Relaxed surfaces of Hf2TaV3O14 (R-3)

Miller indices refer to the conventional cell with roughly a = 12.7 Å, c = 15.5 Å. A slab's termination, or an adsorbate's site, needn't be the most stable one. Unless it was free, the lattice is the bulk crystal's, which may come from another functional.

A (10-11) slab with H2O added as an adsorbate (H2Hf4O29Ta2V6), relaxed in r2SCAN+U with the first 12 atoms held:
43
Lattice="8.9354 0 0 -0.006 8.9354 0 0 0 24.9263" pbc="T T F"
O 5.243 4.947 6.306
O 8.106 0.591 6.628
Ta 5.511 5.519 7.907
V 7.862 1.03 8.119
O 4.839 7.267 8.074
O 8.313 2.7 8.297
O 7.347 5.397 8.355
O 6.172 0.835 8.516
O 4.476 4.422 9.134
Hf 8.816 4.395 9.227
Hf 4.565 8.843 9.246
O 8.889 8.874 9.192
O 2.588 8.352 9.031
O 0.872 6.228 9.393
O 1.703 3.646 9.843
V 1.172 7.845 9.751
O 3.869 1.643 10.063
Ta 3.46 3.409 10.314
O 5.194 8.03 10.93
O 7.987 4.034 10.987
O 1.237 8.123 11.474
O 3.828 3.864 12.064
V 7.979 3.524 12.647
V 5.7 7.955 12.562
O 7.342 8.296 12.666
O 8.52 1.903 12.812
Hf 0.363 8.906 13.024
O 5.374 6.408 13.112
O 6.422 3.692 13.223
O 4.809 0.2 13.485
O 0.094 4.601 13.506
O 2.033 0.914 13.73
Hf 4.575 4.659 13.833
O 2.757 5.494 14.144
O 0.58 7.409 14.277
V 3.55 0.978 14.491
V 1.09 5.734 14.533
O 4.003 2.735 14.825
O 5.28 4.883 15.632
H 4.284 2.946 15.729
O 3.476 0.251 15.881
O 0.841 5.34 16.042
H 5.952 5.096 16.274

A (10-11) slab with H2O added as an adsorbate (H2Hf4O29Ta2V6), relaxed in r2SCAN+U with the first 12 atoms held:
43
Lattice="8.9354 0 0 -0.006 8.9354 0 0 0 24.9263" pbc="T T F"
O 5.243 4.947 6.306
O 8.106 0.591 6.628
Ta 5.511 5.519 7.907
V 7.862 1.03 8.119
O 4.839 7.267 8.074
O 8.313 2.7 8.297
O 7.347 5.397 8.355
O 6.172 0.835 8.516
O 4.476 4.422 9.134
Hf 8.816 4.395 9.227
Hf 4.565 8.843 9.246
O 8.889 8.874 9.192
O 2.585 8.312 9.174
O 1.711 3.583 9.609
O 0.826 6.23 9.587
V 1.131 7.867 9.869
O 3.893 1.655 10.083
Ta 3.412 3.407 10.234
O 5.213 8.047 10.941
O 8.019 3.998 10.988
O 1.128 8.245 11.57
O 3.609 4.041 11.967
V 5.591 7.972 12.632
V 7.897 3.551 12.658
O 8.383 1.932 12.883
O 7.226 8.322 12.874
Hf 0.289 0.023 13.171
O 6.318 3.792 13.164
O 5.222 6.433 13.231
O 4.643 0.219 13.447
O 0.014 4.609 13.541
Hf 4.367 4.565 13.722
O 1.878 0.952 13.946
O 0.503 7.364 14.336
O 2.678 5.437 14.354
V 3.507 1.137 14.545
O 4.008 2.804 14.612
V 0.979 5.708 14.626
O 5.45 4.969 15.703
H 6.283 5.452 15.754
O 3.61 0.516 15.993
O 0.587 5.332 16.113
H 5.507 4.218 16.305
